Relaxed structures: WS2 on arsenene

In the stack, the two sheets are strained by up to about 3% to share a cell.

The stack (As6S8W4), relaxed in r2SCAN+rVV10:
18
Lattice="6.2605 0 0 -3.1302 5.4217 0 0 0 22.0472" pbc="T T F"
As 0 0 7.009
As 3.133 1.808 6.999
As 0.001 3.614 7.007
As 2.092 0.006 8.368
As 5.213 1.808 8.373
As 2.089 3.608 8.372
S 0.313 1.978 11.904
S 3.438 1.977 11.902
S -1.257 4.683 11.911
S 1.873 4.691 11.907
W 0.309 0.171 13.485
W 3.439 0.17 13.485
W -1.256 2.879 13.485
W 1.875 2.882 13.484
S 0.31 1.978 15.063
S 3.439 1.978 15.062
S -1.256 4.688 15.064
S 1.875 4.689 15.063
